Relaxed crystal structures

Bi6FeNb3O18 (P1), relaxed in HSE06:
{"group": "P1", "cell": {"a": 5.441, "b": 5.521, "c": 13.134, "alpha": 90.09, "beta": 101.63, "gamma": 90.39}, "sites": [["Bi", "1a", 0, 0, 0], ["Bi", "1a", 0.0325, 0.51, 0.1928], ["Bi", "1a", 0.2603, 0.5209, 0.6139], ["Bi", "1a", 0.437, 0.4703, -0.0046], ["Bi", "1a", 0.589, 0.9889, 0.1998], ["Bi", "1a", 0.7384, 1.0258, 0.6146], ["Fe", "1a", 0.3268, 0.0798, 0.7745], ["Nb", "1a", 0.1623, 0.0766, 0.4282], ["Nb", "1a", 0.6642, 0.5783, 0.429], ["Nb", "1a", 0.8346, 0.5863, 0.7752], ["O", "1a", 0.0233, 0.3286, 0.7272], ["O", "1a", 0.0178, 0.0906, 0.2895], ["O", "1a", 0.0798, 0.8199, 0.7293], ["O", "1a", 0.2348, 0.2827, 0.0966], ["O", "1a", 0.2694, 0.7764, 0.0986], ["O", "1a", 0.3205, 0.1321, 0.5954], ["O", "1a", 0.3357, 0.1086, 0.9169], ["O", "1a", 0.3731, 0.3898, 0.424], ["O", "1a", 0.449, 0.8907, 0.4266], ["O", "1a", 0.5255, 0.4049, 0.7633], ["O", "1a", 0.6286, 0.8968, 0.7624], ["O", "1a", 0.6679, 0.612, 0.2895], ["O", "1a", 0.6654, 0.6274, 0.595], ["O", "1a", 0.7407, 0.2842, 0.1001], ["O", "1a", 0.7813, 0.7834, 0.1044], ["O", "1a", 0.9083, 0.335, 0.4682], ["O", "1a", 0.9602, 0.583, 0.9136], ["O", "1a", 0.9562, 0.834, 0.471]]}

K2OsNbO6 (Fm-3m), relaxed in HSE06:
{"group": "Fm-3m", "cell": {"a": 7.864}, "sites": [["K", "8c", 0.25, 0.25, 0.25], ["Os", "4a", 0, 0, 0], ["Nb", "4b", 0.5, 0.5, 0.5], ["O", "24e", 0.2479, 0, 0]]}

Na2OsNbO6 (P21/c), relaxed in HSE06:
{"group": "P2_1/n", "cell": {"a": 5.415, "b": 5.446, "c": 7.702, "beta": 90.01}, "sites": [["Na", "4e", 0.9986, 0.5195, 0.2499], ["Os", "2a", 0, 0, 0], ["Nb", "2d", 0, 0, 0.5], ["O", "4e", 0.0521, 0.991, 0.2477], ["O", "4e", 0.7157, 0.7879, 0.0267], ["O", "4e", 0.2113, 0.7161, 0.9737]]}

Ca2NbMoO6 (P21/c), relaxed in HSE06:
{"group": "P2_1/n", "cell": {"a": 5.469, "b": 5.643, "c": 7.832, "beta": 89.82}, "sites": [["Ca", "4e", 0.9884, 0.5509, 0.2481], ["Mo", "2a", 0, 0, 0], ["Nb", "2d", 0, 0, 0.5], ["O", "4e", 0.093, 0.9676, 0.2567], ["O", "4e", 0.6934, 0.7885, 0.0515], ["O", "4e", 0.2074, 0.6958, 0.9545]]}

K2RuNbO6 (Fm-3m), relaxed in HSE06:
{"group": "Fm-3m", "cell": {"a": 7.842}, "sites": [["K", "8c", 0.25, 0.25, 0.25], ["Ru", "4a", 0, 0, 0], ["Nb", "4b", 0.5, 0.5, 0.5], ["O", "24e", 0.2474, 0, 0]]}

Ba2AgNbO6 (Fm-3m), relaxed in HSE06:
{"group": "Fm-3m", "cell": {"a": 8.247}, "sites": [["Ba", "8c", 0.25, 0.25, 0.25], ["Ag", "4a", 0, 0, 0], ["Nb", "4b", 0.5, 0.5, 0.5], ["O", "24e", 0.2611, 0, 0]]}

Ba3Nb2Tc2O12 (Pn-3m), relaxed in HSE06:
{"group": "Pn-3m", "origin": 2, "cell": {"a": 8.004}, "sites": [["Ba", "6d", 0.25, 0.75, 0.75], ["Tc", "4b", 0, 0, 0], ["Nb", "4c", 0.5, 0.5, 0.5], ["O", "24k", 0.9956, 0.9956, 0.2516]]}

Ba3Nb2Re2O12 (Pn-3m), relaxed in HSE06:
{"group": "Pn-3m", "origin": 2, "cell": {"a": 8.013}, "sites": [["Ba", "6d", 0.25, 0.75, 0.75], ["Re", "4b", 0, 0, 0], ["Nb", "4c", 0.5, 0.5, 0.5], ["O", "24k", 0.9959, 0.9959, 0.2515]]}

Sr2NbMoO6 (P21/c), relaxed in HSE06:
{"group": "P2_1/n", "cell": {"a": 5.671, "b": 5.672, "c": 8.022, "beta": 90.06}, "sites": [["Sr", "4e", 0.9977, 0.5195, 0.2497], ["Mo", "2a", 0, 0, 0], ["Nb", "2d", 0, 0, 0.5], ["O", "4e", 0.0492, 0.9919, 0.2559], ["O", "4e", 0.7143, 0.7729, 0.0258], ["O", "4e", 0.2277, 0.715, 0.975]]}

Ba2CuNbO6 (Fm-3m), relaxed in HSE06:
{"group": "Fm-3m", "cell": {"a": 8.026}, "sites": [["Ba", "8c", 0.25, 0.25, 0.25], ["Cu", "4a", 0, 0, 0], ["Nb", "4b", 0.5, 0.5, 0.5], ["O", "24e", 0.2528, 0, 0]]}

Ba2NbMoO6 (P63/mmc), relaxed in HSE06:
{"group": "P6_3/mmc", "cell": {"a": 5.811, "c": 18.992}, "sites": [["Ba", "2a", 0, 0, 0], ["Ba", "4f", "1/3", "2/3", 0.1394], ["Ba", "2d", "1/3", "2/3", 0.75], ["Mo", "4e", 0, 0, 0.1832], ["Nb", "4f", "1/3", "2/3", 0.5624], ["O", "6g", 0.5, 0, 0], ["O", "12k", 0.8273, 0.6546, 0.1193], ["O", "6h", 0.1606, 0.3212, 0.25]]}

Ba2NbMoO6 (R-3m), relaxed in HSE06:
{"group": "R-3m", "cell": {"a": 5.778, "c": 28.398}, "sites": [["Ba", "3a", 0, 0, 0], ["Ba", "3b", 0, 0, 0.5], ["Ba", "6c", 0, 0, 0.2457], ["Mo", "6c", 0, 0, 0.1254], ["Nb", "6c", 0, 0, 0.3762], ["O", "9e", 0.5, 0, 0], ["O", "9d", 0.5, 0, 0.5], ["O", "18h", 0.4945, 0.5055, 0.2529]]}
